Relaxed structures: Zr3Co2Ga3

Shear strain was applied to Zr3Co2Ga3 between [1-100] and [0001]. The strain is the decrease of the right angle between them, in hundredths of a radian. Indices refer to the conventional cell of the ordered crystal (P-62m). Only the atoms relaxed in the strained cells.

Zr3Co2Ga3 (P-62m), +2.25% shear strain between [1-100] and [0001], relaxed in r2SCAN (VASP):
{"group": "C2", "cell": {"a": 11.82, "b": 6.824, "c": 3.299, "beta": 91.29}, "sites": [["Co", "4c", 0.1667, 0.5001, 0.5], ["Ga", "2b", 0, 0.7649, 0.5], ["Ga", "4c", 0.1175, 0.1175, 0.4978], ["Zr", "2a", 0, 0.4203, 0], ["Zr", "4c", 0.2102, 0.7899, 0.9984]]}

Zr3Co2Ga3 (P-62m), +2.25% shear strain between [1-100] and [0001], relaxed in PBEsol (VASP):
{"group": "C2", "cell": {"a": 11.733, "b": 6.774, "c": 3.277, "beta": 91.29}, "sites": [["Co", "4c", 0.1667, 0.5001, 0.5], ["Ga", "2b", 0, 0.7651, 0.5], ["Ga", "4c", 0.1174, 0.1174, 0.4971], ["Zr", "2a", 0, 0.4197, 0], ["Zr", "4c", 0.2099, 0.7902, 0.9988]]}

Zr3Co2Ga3 (P-62m), +4.5% shear strain between [1-100] and [0001], relaxed in r2SCAN (VASP):
{"group": "C2", "cell": {"a": 11.822, "b": 6.824, "c": 3.3, "beta": 92.58}, "sites": [["Co", "4c", 0.1668, 0.5003, 0.5], ["Ga", "2b", 0, 0.7649, 0.5], ["Ga", "4c", 0.1173, 0.1171, 0.496], ["Zr", "2a", 0, 0.4205, 0], ["Zr", "4c", 0.2104, 0.7899, 0.9968]]}

Zr3Co2Ga3 (P-62m), +4.5% shear strain between [1-100] and [0001], relaxed in PBEsol (VASP):
{"group": "C2", "cell": {"a": 11.735, "b": 6.774, "c": 3.278, "beta": 92.58}, "sites": [["Co", "4c", 0.1668, 0.5003, 0.5], ["Ga", "2b", 0, 0.7651, 0.5], ["Ga", "4c", 0.1172, 0.117, 0.4943], ["Zr", "2a", 0, 0.4199, 0], ["Zr", "4c", 0.2101, 0.7902, 0.9975]]}

Zr3Co2Ga3 (P-62m), +6.75% shear strain between [1-100] and [0001], relaxed in r2SCAN (VASP):
{"group": "C2", "cell": {"a": 11.826, "b": 6.824, "c": 3.301, "beta": 93.87}, "sites": [["Co", "4c", 0.1669, 0.5006, 0.4999], ["Ga", "2b", 0, 0.765, 0.5], ["Ga", "4c", 0.117, 0.1166, 0.4931], ["Zr", "2a", 0, 0.4208, 0], ["Zr", "4c", 0.2108, 0.7899, 0.9952]]}

Zr3Co2Ga3 (P-62m), +6.75% shear strain between [1-100] and [0001], relaxed in PBEsol (VASP):
{"group": "C2", "cell": {"a": 11.739, "b": 6.774, "c": 3.279, "beta": 93.87}, "sites": [["Co", "4c", 0.167, 0.5006, 0.4999], ["Ga", "2b", 0, 0.7651, 0.5], ["Ga", "4c", 0.1169, 0.1165, 0.491], ["Zr", "2a", 0, 0.4202, 0], ["Zr", "4c", 0.2105, 0.7903, 0.9962]]}
